Relaxed structures from a DFT study of interstitial O in amorphous Ga2O3

They can include metastable forms and reference structures, such as a clean host or a free molecule. Learned potentials proposed many of the starting structures, and made any amorphous part.

A periodic cell (Ga72O109, charge -2), relaxed in r2SCAN:
181
Lattice="12.9577 0 0 0 12.9577 0 0 0 12.9577" pbc="T T T"
O 3.487 0.57 0.049
Ga 9.15 2.124 0.082
O 1.46 5.425 0.226
O 11.717 12.363 0.161
O 8.006 7.236 0.259
O 10.362 9.096 0.349
Ga 7.991 11.944 0.408
O 2.2 3.072 0.606
O 4.942 10.981 0.647
O 8.087 3.489 0.744
O 0.076 7.862 0.693
O 2.841 8.216 0.654
Ga 0.542 12.014 0.734
O 9.155 0.501 0.789
O 10.625 3.012 0.845
Ga 6.283 3.802 0.89
O 11.399 5.647 0.875
O 5.726 8.316 0.909
Ga 3.824 2.184 0.951
Ga 9.701 4.679 0.992
O 6.193 5.516 1.61
Ga 1.349 8.85 1.559
O 0.989 10.566 1.737
Ga 10.612 12.529 1.708
O 9.191 11.201 1.788
Ga 1.536 4.377 1.87
Ga 4.239 8.363 1.91
O 6.87 12.359 1.894
O 5.506 2.49 2.013
Ga 12.322 6.715 2.014
Ga 8.062 7.113 2.088
Ga 10.358 9.66 2.224
O 0.582 0.059 2.263
O 9.09 5.617 2.418
Ga 11.408 2.744 2.523
O 0.293 3.01 2.489
Ga 5.429 11.238 2.473
O 3.069 1.948 2.718
O 11.533 11.093 2.651
O 0.776 5.916 2.84
O 8.969 8.578 2.831
O 10.892 1.003 2.898
O 11.641 8.164 2.945
Ga 1.279 1.56 2.981
O 4.294 9.828 3.014
O 2.913 4.611 3.138
O 4.141 6.959 3.069
O 4.602 12.758 3.135
Ga 5.847 1.198 3.23
Ga 5.685 5.993 3.32
O 1.899 8.375 3.304
Ga 8.103 12.106 3.319
O 10.909 4.022 3.637
Ga 0.225 11.53 3.58
Ga 2.39 6.462 3.707
O 7.139 7.04 3.695
O 7.557 0.971 3.871
O 6.814 10.947 4.035
Ga 3.554 3.137 4.138
Ga 2.799 9.773 4.141
O 2.125 11.466 4.07
Ga 9.449 4.883 4.172
Ga 3.225 12.936 4.376
O 9.468 12.001 4.483
O 7.994 3.816 4.567
Ga 8.79 7.97 4.62
Ga 10.752 0.277 4.66
O 1.847 1.194 4.73
O 5.296 4.874 4.733
Ga 11.893 8.616 4.693
O 4.925 1.941 4.755
O 0.096 10.035 4.844
O 12.501 12.804 4.897
O 9.736 6.437 5.13
O 10.204 9.232 5.137
Ga 8.322 2.05 5.16
O 2.64 6.617 5.524
O 10.004 1.623 5.705
O 2.979 3.761 5.769
O 3.488 9.576 5.837
Ga 7.301 10.728 5.783
Ga 6.593 4.082 5.875
O 7.699 8.72 5.852
O 4.223 12.596 5.893
Ga 3.994 5.441 6.076
Ga 0.553 0.928 6.224
O 12.824 2.751 6.177
O 12.05 7.567 6.166
Ga 5.592 0.998 6.349
O 6.981 2.324 6.432
O 10.271 4.28 6.532
Ga 11.071 5.969 6.588
Ga 0.487 10.463 6.621
O 6.837 12.587 6.618
O 4.843 7.137 6.719
Ga 4.376 10.966 6.683
Ga 10.176 9.865 6.838
Ga 6.286 8.234 6.883
O 5.924 10.079 6.892
O 8.755 10.998 6.938
O 1.278 12.068 6.91
Ga 3.155 8.082 7.018
Ga 11.088 2.553 7.105
O 1.352 8.911 7.122
O 7.383 5.093 7.196
O 12.86 5.497 7.151
O 4.922 4.267 7.29
O 2.057 1.522 7.442
Ga 3.379 2.904 7.411
Ga 0.497 7.241 7.443
O 11.71 10.787 7.365
O 11.954 0.784 7.472
Ga 0.59 3.843 7.515
O 4.67 1.566 7.898
Ga 9.07 4.644 8.042
Ga 7.978 12.313 8.038
O 2.263 6.825 8.147
Ga 2.446 12.835 8.138
O 2.249 4.104 8.342
O 9.844 8.865 8.338
O 3.797 11.558 8.325
O 9.583 2.81 8.402
O 10.253 6.144 8.361
Ga 11.358 12.33 8.382
O 6.929 8.007 8.635
O 12.295 3.186 8.736
Ga 6.16 4.699 8.697
O 4.162 8.754 8.803
O 9.6 12.936 8.826
O 12.584 7.862 9.018
Ga 8.257 9.169 9.26
O 7.145 0.604 9.433
Ga 2.802 5.627 9.43
O 7.565 10.891 9.376
O 7.903 4.816 9.546
Ga 10.728 7.571 9.471
Ga 5.46 1.515 9.607
O 4.846 5.897 9.565
Ga 5.395 7.682 9.673
Ga 3.695 10.303 9.676
Ga 9.415 1.653 9.761
O 1.876 9.983 9.845
O 1.703 12.718 9.79
O 5.572 3.341 9.935
O 11.954 11.809 10.095
Ga 0.949 8.395 10.198
Ga 12.543 2.531 10.388
O 4.27 0.556 10.634
Ga 0.735 11.265 10.605
O 9.178 8.406 10.675
Ga 7.584 12.178 10.684
O 11.068 1.419 10.794
O 2.054 7.049 10.803
O 2.94 4.458 10.883
O 4.699 10.718 11.143
O 1.245 2.111 11.156
O 11.468 7.089 11.243
Ga 2.419 0.661 11.318
O 8.587 2.429 11.264
Ga 8.155 4.312 11.26
O 5.973 8.112 11.345
O 12.69 4.13 11.426
Ga 4.79 4.471 11.37
O 12.947 9.538 11.393
Ga 10.948 12.6 11.455
O 9.208 12.072 11.556
Ga 1.573 3.843 11.999
O 9.703 4.949 12.04
O 6.612 5.044 11.966
Ga 11.518 5.401 11.982
O 1.399 12.123 12.125
O 6.643 12.703 12.145
Ga 4.792 12.371 12.247
O 4.369 6.073 12.444
Ga 11.844 8.514 12.4
Ga 8.725 8.747 12.416
Ga 2.651 6.671 12.53
Ga 5.708 9.664 12.468
O 7.548 10.174 12.565
O 4.913 3.2 12.718
Ga 6.114 6.734 12.807

A periodic cell (Ga72O109, charge -2), relaxed in HSE06:
181
Lattice="12.9577 0 0 0 12.9577 0 0 0 12.9577" pbc="T T T"
O 3.496 0.569 0.031
Ga 9.142 2.121 0.088
O 1.479 5.423 0.231
O 11.712 12.359 0.162
O 7.999 7.247 0.268
O 10.363 9.084 0.348
Ga 7.993 11.936 0.407
O 2.207 3.077 0.604
O 4.944 10.979 0.641
O 8.077 3.495 0.714
O 0.072 7.866 0.7
O 2.837 8.208 0.659
Ga 0.53 11.996 0.733
O 9.15 0.5 0.793
Ga 3.827 2.178 0.937
O 10.608 3.017 0.851
Ga 6.276 3.798 0.892
O 11.398 5.653 0.876
O 5.713 8.312 0.9
Ga 9.698 4.683 0.984
O 6.181 5.503 1.61
Ga 1.352 8.843 1.563
O 0.989 10.556 1.73
Ga 10.609 12.527 1.71
O 9.2 11.198 1.779
Ga 1.546 4.373 1.871
Ga 4.235 8.352 1.908
O 6.876 12.33 1.892
O 5.514 2.454 1.981
Ga 12.327 6.714 2.017
Ga 8.078 7.128 2.091
Ga 10.363 9.662 2.216
O 0.589 0.041 2.257
O 9.079 5.613 2.408
Ga 11.414 2.753 2.515
O 0.298 3.001 2.477
Ga 5.426 11.236 2.463
O 11.539 11.09 2.641
O 3.065 1.933 2.695
O 0.787 5.917 2.832
O 8.989 8.577 2.845
O 10.909 1.01 2.882
Ga 1.279 1.545 2.954
O 11.646 8.158 2.951
O 4.301 9.819 3.009
O 4.136 6.939 3.053
O 4.604 12.747 3.142
Ga 5.828 1.2 3.235
O 2.897 4.585 3.164
Ga 5.692 5.998 3.317
O 1.912 8.374 3.304
Ga 8.097 12.107 3.318
O 10.912 4.033 3.62
Ga 0.222 11.527 3.581
Ga 2.394 6.45 3.711
O 7.137 7.057 3.676
O 7.541 0.972 3.862
O 6.819 10.955 4.045
Ga 2.811 9.771 4.136
O 2.124 11.459 4.071
Ga 3.482 3.084 4.159
Ga 9.455 4.891 4.158
O 9.486 12.025 4.449
Ga 3.225 12.923 4.38
Ga 10.763 0.298 4.644
O 8.014 3.821 4.571
Ga 8.786 7.973 4.631
O 1.865 1.213 4.711
O 4.899 1.931 4.749
Ga 11.888 8.614 4.696
O 5.335 4.91 4.755
O 0.075 10.043 4.85
O 12.513 12.828 4.881
Ga 8.318 2.049 5.141
O 9.726 6.434 5.131
O 10.205 9.217 5.165
O 2.66 6.609 5.522
O 10.004 1.636 5.684
O 2.995 3.764 5.784
O 7.682 8.727 5.849
O 3.479 9.575 5.838
Ga 7.287 10.736 5.791
Ga 6.614 4.092 5.874
O 4.22 12.588 5.895
Ga 4.02 5.44 6.071
O 12.073 7.532 6.138
Ga 0.556 0.939 6.223
O 12.832 2.758 6.196
Ga 5.584 0.999 6.348
O 6.97 2.324 6.398
O 10.284 4.283 6.548
Ga 11.074 5.967 6.595
Ga 0.476 10.463 6.622
O 6.831 12.594 6.627
O 4.843 7.151 6.724
Ga 4.36 10.963 6.69
Ga 10.165 9.88 6.849
Ga 6.278 8.249 6.893
O 5.913 10.089 6.893
O 8.751 11.018 6.925
O 1.262 12.069 6.908
Ga 3.148 8.071 7.007
Ga 11.089 2.554 7.099
O 1.344 8.911 7.118
O 7.392 5.072 7.214
O 12.852 5.499 7.192
O 4.924 4.277 7.301
O 2.066 1.512 7.434
Ga 3.381 2.91 7.421
O 11.701 10.796 7.371
O 11.942 0.784 7.457
Ga 0.584 3.848 7.541
Ga 0.491 7.244 7.452
O 4.675 1.58 7.894
Ga 7.972 12.32 8.043
Ga 9.078 4.642 8.053
O 2.259 6.829 8.148
Ga 2.423 12.827 8.142
O 2.25 4.102 8.35
O 9.839 8.875 8.343
O 3.769 11.548 8.325
O 9.599 2.81 8.403
O 10.246 6.156 8.359
Ga 11.355 12.339 8.383
O 6.924 8.023 8.639
Ga 6.163 4.691 8.705
O 12.307 3.167 8.754
O 4.161 8.753 8.814
O 9.597 12.946 8.833
O 12.579 7.872 9.021
Ga 8.256 9.171 9.268
O 7.125 0.592 9.432
Ga 2.809 5.632 9.425
O 7.586 10.897 9.38
Ga 10.725 7.575 9.47
Ga 5.454 1.513 9.604
O 7.908 4.795 9.554
O 4.85 5.901 9.563
Ga 5.395 7.684 9.677
Ga 3.689 10.298 9.68
Ga 9.452 1.665 9.767
O 1.695 12.719 9.796
O 5.567 3.338 9.939
O 1.872 9.984 9.865
O 11.954 11.815 10.094
Ga 0.943 8.399 10.204
Ga 12.557 2.534 10.407
O 4.265 0.553 10.627
Ga 0.731 11.266 10.612
O 9.182 8.408 10.676
Ga 7.592 12.189 10.681
O 11.087 1.414 10.8
O 2.046 7.056 10.805
O 2.94 4.474 10.883
O 4.693 10.713 11.145
O 1.258 2.117 11.161
O 11.47 7.085 11.242
Ga 2.419 0.66 11.318
O 8.61 2.428 11.263
Ga 8.155 4.308 11.271
O 5.977 8.114 11.345
O 12.693 4.129 11.443
Ga 4.791 4.479 11.369
O 12.935 9.536 11.393
Ga 10.95 12.596 11.457
O 9.209 12.085 11.558
Ga 1.582 3.85 12.002
O 9.704 4.953 12.041
O 6.612 5.052 11.958
Ga 11.518 5.402 11.986
O 1.384 12.13 12.127
O 6.643 12.687 12.141
Ga 4.794 12.363 12.237
O 4.372 6.082 12.431
Ga 11.844 8.505 12.401
Ga 8.726 8.745 12.414
Ga 2.655 6.672 12.522
Ga 5.712 9.664 12.467
O 7.552 10.168 12.565
O 4.907 3.217 12.72
Ga 6.114 6.735 12.805
